Relaxed structures from a DFT study of the reaction Al(CH3)2Cl* → Al(CH3)2* + Cl* on Al-terminated γ-TiAl(110) precovered with 8.8 Cl per nm²

They can include metastable forms and reference structures, such as a clean host or a free molecule. Learned potentials proposed many of the starting structures, and made any amorphous part.

A slab (Al48Cl12Ti36), relaxed in rev-vdW-DF2 with the first 48 atoms held:
96
Lattice="12.1905 0 0 -4.0635 11.2331 0 0 0 25" pbc="T T F"
Al 0 1.404 6
Al 4.064 1.404 6
Al 8.127 1.404 6
Al 0 4.212 6
Al 4.064 4.212 6
Al 8.127 4.212 6
Al 0 7.021 6
Al 4.064 7.021 6
Al 8.127 7.021 6
Al 0 9.829 6
Al 4.064 9.829 6
Al 8.127 9.829 6
Ti 2.032 0 7.404
Ti 6.095 0 7.404
Ti 10.159 0 7.404
Ti 2.032 2.808 7.404
Ti 6.095 2.808 7.404
Ti 10.159 2.808 7.404
Ti -2.032 5.617 7.404
Ti 2.032 5.617 7.404
Ti 6.095 5.617 7.404
Ti -2.032 8.425 7.404
Ti 2.032 8.425 7.404
Ti 6.095 8.425 7.404
Al 0 1.404 8.808
Al 4.064 1.404 8.808
Al 8.127 1.404 8.808
Al 0 4.212 8.808
Al 4.064 4.212 8.808
Al 8.127 4.212 8.808
Al 0 7.021 8.808
Al 4.064 7.021 8.808
Al 8.127 7.021 8.808
Al 0 9.829 8.808
Al 4.064 9.829 8.808
Al 8.127 9.829 8.808
Ti 2.032 0 10.212
Ti 6.095 0 10.212
Ti 10.159 0 10.212
Ti 2.032 2.808 10.212
Ti 6.095 2.808 10.212
Ti 10.159 2.808 10.212
Ti -2.032 5.617 10.212
Ti 2.032 5.617 10.212
Ti 6.095 5.617 10.212
Ti -2.032 8.425 10.212
Ti 2.032 8.425 10.212
Ti 6.095 8.425 10.212
Al 8.12 1.413 11.56
Al 4.066 4.169 11.647
Al 8.102 4.217 11.578
Al 4.095 7.001 11.576
Al 8.132 7.051 11.63
Al 4.077 9.803 11.555
Al -0.006 1.448 11.687
Al 4.032 1.373 11.701
Al -0.03 4.257 11.701
Al 0.017 7.017 11.724
Al -0.018 9.819 11.723
Al 8.146 9.843 11.677
Ti 10.071 0.007 12.891
Ti 2.182 11.167 12.95
Ti 6.096 2.743 12.965
Ti 1.98 2.885 13.038
Ti 10.071 2.877 13.015
Ti 2.174 5.636 12.992
Ti 6.128 5.587 12.989
Ti 9.982 5.607 13.017
Ti 6.095 8.412 12.979
Ti 1.982 0.049 13.097
Ti -2.04 8.42 13.051
Ti 2.179 8.415 13.061
Al 4.201 6.992 14.311
Al 8.11 1.391 14.384
Al 4.29 9.833 14.405
Al 7.982 4.184 14.453
Al 4.71 1.415 14.707
Al 7.456 9.841 14.687
Al 11.078 1.303 14.878
Al 4.914 4.213 14.88
Al 7.197 7.003 14.946
Al 0.84 7.199 14.872
Cl -1.498 6.849 15.048
Cl 2.299 1.582 15.101
Cl 1.335 4.633 15.103
Cl -2.358 9.796 15.093
Al -1.232 3.961 15.2
Al 1.813 9.69 15.508
Cl 7.903 2.623 16.399
Cl 11.423 0.037 16.736
Cl 4.782 0.122 16.678
Cl 3.798 9.831 16.743
Cl 4.332 4.231 16.952
Cl 7.709 7.054 17.03
Cl 0.976 7.9 17.019
Cl -1.194 4.335 17.301

A slab (Al48Cl12Ti36), relaxed in rev-vdW-DF2 with the first 48 atoms held:
96
Lattice="12.1905 0 0 -4.0635 11.2331 0 0 0 25" pbc="T T F"
Al 0 1.404 6
Al 4.064 1.404 6
Al 8.127 1.404 6
Al 0 4.212 6
Al 4.064 4.212 6
Al 8.127 4.212 6
Al 0 7.021 6
Al 4.064 7.021 6
Al 8.127 7.021 6
Al 0 9.829 6
Al 4.064 9.829 6
Al 8.127 9.829 6
Ti 2.032 0 7.404
Ti 6.095 0 7.404
Ti 10.159 0 7.404
Ti 2.032 2.808 7.404
Ti 6.095 2.808 7.404
Ti 10.159 2.808 7.404
Ti -2.032 5.617 7.404
Ti 2.032 5.617 7.404
Ti 6.095 5.617 7.404
Ti -2.032 8.425 7.404
Ti 2.032 8.425 7.404
Ti 6.095 8.425 7.404
Al 0 1.404 8.808
Al 4.064 1.404 8.808
Al 8.127 1.404 8.808
Al 0 4.212 8.808
Al 4.064 4.212 8.808
Al 8.127 4.212 8.808
Al 0 7.021 8.808
Al 4.064 7.021 8.808
Al 8.127 7.021 8.808
Al 0 9.829 8.808
Al 4.064 9.829 8.808
Al 8.127 9.829 8.808
Ti 2.032 0 10.212
Ti 6.095 0 10.212
Ti 10.159 0 10.212
Ti 2.032 2.808 10.212
Ti 6.095 2.808 10.212
Ti 10.159 2.808 10.212
Ti -2.032 5.617 10.212
Ti 2.032 5.617 10.212
Ti 6.095 5.617 10.212
Ti -2.032 8.425 10.212
Ti 2.032 8.425 10.212
Ti 6.095 8.425 10.212
Al 8.115 1.412 11.569
Al 4.07 4.173 11.635
Al 8.097 4.221 11.578
Al 4.099 6.998 11.563
Al 8.132 7.055 11.633
Al 4.069 9.82 11.553
Al 0.001 1.442 11.707
Al 4.037 1.389 11.694
Al -0.026 4.246 11.712
Al 0.017 6.994 11.712
Al -0.02 9.814 11.693
Al 8.156 9.851 11.685
Ti 10.061 -0.001 12.902
Ti 6.098 8.424 12.938
Ti 6.098 2.781 12.954
Ti 10.06 2.867 13.026
Ti 2.226 5.628 13.014
Ti 6.105 5.611 13.001
Ti 9.97 5.597 13.016
Ti -2.014 8.406 13.05
Ti 2.149 8.383 12.957
Ti 2.123 11.19 12.976
Ti 2.027 0.045 13.112
Ti 1.998 2.883 13.057
Al 8.078 1.383 14.41
Al 4.201 7.032 14.433
Al 4.168 9.833 14.397
Al 7.972 4.199 14.456
Al 4.754 1.399 14.735
Al 7.461 9.842 14.676
Al 0.853 7.211 14.821
Al 11.063 1.296 14.894
Al 4.902 4.226 14.884
Al 7.266 7.01 14.901
Cl -1.473 6.822 15.03
Cl 2.335 1.574 15.117
Cl 1.337 4.629 15.116
Cl -2.345 9.781 15.096
Al 1.32 9.923 15.145
Al -1.224 3.963 15.195
Cl 7.891 2.655 16.4
Cl 4.337 8.545 16.392
Cl 11.432 0.034 16.743
Cl 4.926 0.267 16.819
Cl 0.878 8.165 16.871
Cl 4.35 4.247 16.962
Cl 7.836 7.048 16.972
Cl -1.196 4.325 17.299

A slab (Al48Cl12Ti36), relaxed in rev-vdW-DF2 with the first 48 atoms held:
96
Lattice="12.1905 0 0 -4.0635 11.2331 0 0 0 25" pbc="T T F"
Al 0 1.404 6
Al 4.064 1.404 6
Al 8.127 1.404 6
Al 0 4.212 6
Al 4.064 4.212 6
Al 8.127 4.212 6
Al 0 7.021 6
Al 4.064 7.021 6
Al 8.127 7.021 6
Al 0 9.829 6
Al 4.064 9.829 6
Al 8.127 9.829 6
Ti 2.032 0 7.404
Ti 6.095 0 7.404
Ti 10.159 0 7.404
Ti 2.032 2.808 7.404
Ti 6.095 2.808 7.404
Ti 10.159 2.808 7.404
Ti -2.032 5.617 7.404
Ti 2.032 5.617 7.404
Ti 6.095 5.617 7.404
Ti -2.032 8.425 7.404
Ti 2.032 8.425 7.404
Ti 6.095 8.425 7.404
Al 0 1.404 8.808
Al 4.064 1.404 8.808
Al 8.127 1.404 8.808
Al 0 4.212 8.808
Al 4.064 4.212 8.808
Al 8.127 4.212 8.808
Al 0 7.021 8.808
Al 4.064 7.021 8.808
Al 8.127 7.021 8.808
Al 0 9.829 8.808
Al 4.064 9.829 8.808
Al 8.127 9.829 8.808
Ti 2.032 0 10.212
Ti 6.095 0 10.212
Ti 10.159 0 10.212
Ti 2.032 2.808 10.212
Ti 6.095 2.808 10.212
Ti 10.159 2.808 10.212
Ti -2.032 5.617 10.212
Ti 2.032 5.617 10.212
Ti 6.095 5.617 10.212
Ti -2.032 8.425 10.212
Ti 2.032 8.425 10.212
Ti 6.095 8.425 10.212
Al 8.111 1.43 11.59
Al 4.074 4.17 11.619
Al 8.102 4.225 11.59
Al 4.095 6.998 11.551
Al 8.137 7.048 11.648
Al 4.072 9.838 11.556
Al 4.039 1.373 11.708
Al -0.012 1.467 11.689
Al -0.012 4.238 11.717
Al 0.022 6.988 11.709
Al -0.009 9.822 11.728
Al 8.156 9.852 11.669
Ti 10.078 0.056 12.907
Ti 2.154 8.344 12.917
Ti 6.094 8.453 12.92
Ti 6.071 2.778 13.017
Ti 2.019 2.857 13.015
Ti 6.054 5.634 12.971
Ti 10.04 5.61 13.014
Ti 2.148 11.217 13.044
Ti 1.951 0.075 13.116
Ti 10.034 2.87 13.101
Ti 2.232 5.597 13.059
Ti -2.022 8.401 13.053
Al 7.924 4.282 14.289
Al 4.215 7.06 14.427
Al 4.145 9.831 14.384
Al 8.099 1.398 14.469
Al 11.582 1.377 14.7
Al 7.469 9.83 14.689
Al 0.784 7.147 14.802
Al 4.942 4.25 14.937
Al 7.236 7.026 14.873
Al 5.151 1.385 15.041
Cl -1.51 6.769 15.048
Al 1.197 9.847 14.962
Cl 1.737 1.692 15.141
Cl -2.237 9.795 15.075
Cl 1.382 4.955 15.306
Al 10.068 3.356 15.767
Cl 4.28 8.509 16.372
Cl 7.38 11.129 16.619
Cl 8.457 1.923 16.763
Cl 0.727 8.492 16.767
Cl 7.809 7.056 16.941
Cl 4.503 4.577 17.008
Cl 4.644 0.896 17.086
Cl -1.372 4.344 17.493

A slab (Al48Cl12Ti36), relaxed in rev-vdW-DF2 with the first 48 atoms held:
96
Lattice="12.1905 0 0 -4.0635 11.2331 0 0 0 25" pbc="T T F"
Al 0 1.404 6
Al 4.064 1.404 6
Al 8.127 1.404 6
Al 0 4.212 6
Al 4.064 4.212 6
Al 8.127 4.212 6
Al 0 7.021 6
Al 4.064 7.021 6
Al 8.127 7.021 6
Al 0 9.829 6
Al 4.064 9.829 6
Al 8.127 9.829 6
Ti 2.032 0 7.404
Ti 6.095 0 7.404
Ti 10.159 0 7.404
Ti 2.032 2.808 7.404
Ti 6.095 2.808 7.404
Ti 10.159 2.808 7.404
Ti -2.032 5.617 7.404
Ti 2.032 5.617 7.404
Ti 6.095 5.617 7.404
Ti -2.032 8.425 7.404
Ti 2.032 8.425 7.404
Ti 6.095 8.425 7.404
Al 0 1.404 8.808
Al 4.064 1.404 8.808
Al 8.127 1.404 8.808
Al 0 4.212 8.808
Al 4.064 4.212 8.808
Al 8.127 4.212 8.808
Al 0 7.021 8.808
Al 4.064 7.021 8.808
Al 8.127 7.021 8.808
Al 0 9.829 8.808
Al 4.064 9.829 8.808
Al 8.127 9.829 8.808
Ti 2.032 0 10.212
Ti 6.095 0 10.212
Ti 10.159 0 10.212
Ti 2.032 2.808 10.212
Ti 6.095 2.808 10.212
Ti 10.159 2.808 10.212
Ti -2.032 5.617 10.212
Ti 2.032 5.617 10.212
Ti 6.095 5.617 10.212
Ti -2.032 8.425 10.212
Ti 2.032 8.425 10.212
Ti 6.095 8.425 10.212
Al 8.125 1.431 11.554
Al 4.061 4.177 11.64
Al 8.1 4.235 11.578
Al 4.091 6.999 11.578
Al 8.13 7.057 11.641
Al 4.065 9.803 11.554
Al 0 1.427 11.713
Al 4.04 1.391 11.692
Al -0.026 4.24 11.71
Al 0.025 6.993 11.71
Al 0 9.806 11.713
Al 8.151 9.843 11.693
Ti 6.215 0.007 12.901
Ti 6.1 2.812 12.95
Ti 5.975 11.228 12.901
Ti 10.059 2.877 13.016
Ti 2.203 5.626 13.023
Ti 6.095 5.618 13.02
Ti 9.989 5.609 13.023
Ti 2.13 8.357 13.016
Ti 6.09 8.424 12.95
Ti 2.033 0.001 13.114
Ti 2 2.849 13.059
Ti -2 8.386 13.06
Al 8.078 1.392 14.398
Al 4.112 9.844 14.4
Al 7.988 4.206 14.461
Al 4.202 7.028 14.461
Al 4.761 1.388 14.699
Al 7.429 9.848 14.699
Al 11.053 1.314 14.88
Al 4.925 4.221 14.921
Al 7.264 7.015 14.921
Al 1.132 9.919 14.878
Cl 1.411 4.431 15.011
Cl -1.411 6.804 15.013
Cl 2.378 1.497 15.104
Cl -2.378 9.739 15.104
Al -1.167 3.996 15.152
Al 1.163 7.238 15.151
Cl 7.873 2.634 16.389
Cl 4.316 8.6 16.389
Cl 11.432 0.053 16.729
Cl 0.756 11.181 16.728
Cl 4.361 4.196 16.988
Cl 7.828 7.042 16.988
Cl -1.15 4.177 17.269
Cl 1.156 7.05 17.268

A slab (Al48Cl12Ti36), relaxed in rev-vdW-DF2 with the first 48 atoms held:
96
Lattice="12.1905 0 0 -4.0635 11.2331 0 0 0 25" pbc="T T F"
Al 0 1.404 6
Al 4.064 1.404 6
Al 8.127 1.404 6
Al 0 4.212 6
Al 4.064 4.212 6
Al 8.127 4.212 6
Al 0 7.021 6
Al 4.064 7.021 6
Al 8.127 7.021 6
Al 0 9.829 6
Al 4.064 9.829 6
Al 8.127 9.829 6
Ti 2.032 0 7.404
Ti 6.095 0 7.404
Ti 10.159 0 7.404
Ti 2.032 2.808 7.404
Ti 6.095 2.808 7.404
Ti 10.159 2.808 7.404
Ti -2.032 5.617 7.404
Ti 2.032 5.617 7.404
Ti 6.095 5.617 7.404
Ti -2.032 8.425 7.404
Ti 2.032 8.425 7.404
Ti 6.095 8.425 7.404
Al 0 1.404 8.808
Al 4.064 1.404 8.808
Al 8.127 1.404 8.808
Al 0 4.212 8.808
Al 4.064 4.212 8.808
Al 8.127 4.212 8.808
Al 0 7.021 8.808
Al 4.064 7.021 8.808
Al 8.127 7.021 8.808
Al 0 9.829 8.808
Al 4.064 9.829 8.808
Al 8.127 9.829 8.808
Ti 2.032 0 10.212
Ti 6.095 0 10.212
Ti 10.159 0 10.212
Ti 2.032 2.808 10.212
Ti 6.095 2.808 10.212
Ti 10.159 2.808 10.212
Ti -2.032 5.617 10.212
Ti 2.032 5.617 10.212
Ti 6.095 5.617 10.212
Ti -2.032 8.425 10.212
Ti 2.032 8.425 10.212
Ti 6.095 8.425 10.212
Al 8.114 1.408 11.561
Al 4.056 4.177 11.62
Al 8.121 4.222 11.561
Al 4.072 7.01 11.593
Al 8.137 7.07 11.637
Al 4.059 9.818 11.578
Al 0.003 1.425 11.697
Al 4.036 1.379 11.683
Al -0.028 4.23 11.707
Al 0.03 7 11.707
Al -0.007 9.809 11.701
Al 8.134 9.851 11.692
Ti 10.04 0.044 12.941
Ti 6.152 2.779 12.892
Ti 6.144 5.639 12.918
Ti 10.028 5.6 12.992
Ti -1.995 8.388 13.031
Ti 6.067 8.455 13.008
Ti 2.108 11.211 13.004
Ti 10.054 2.833 13.072
Ti 1.998 2.861 13.072
Ti 2.179 5.602 13.061
Ti 2.112 8.406 13.075
Ti -2.035 11.216 13.066
Al 7.978 4.245 14.296
Al 4.162 7.006 14.323
Al 7.95 1.42 14.409
Al 4.421 4.282 14.39
Al 4.22 9.847 14.427
Al 7.414 9.853 14.75
Al 4.772 1.338 14.898
Al 7.176 7.016 14.949
Cl 2.324 1.453 15.043
Cl -1.445 6.817 15.003
Cl 1.232 4.386 15.068
Cl -2.393 9.73 15.058
Al -1.226 4.002 15.215
Al 1.128 7.214 15.158
Al 10.483 1.31 15.302
Al 1.663 9.885 15.317
Cl 4.652 3.206 16.432
Cl 8.546 1.626 16.675
Cl 3.607 9.591 16.684
Cl 7.409 11.105 16.792
Cl 0.516 11.063 16.862
Cl 7.651 6.952 17.037
Cl -1.357 4.287 17.326
Cl 1.138 7.005 17.284
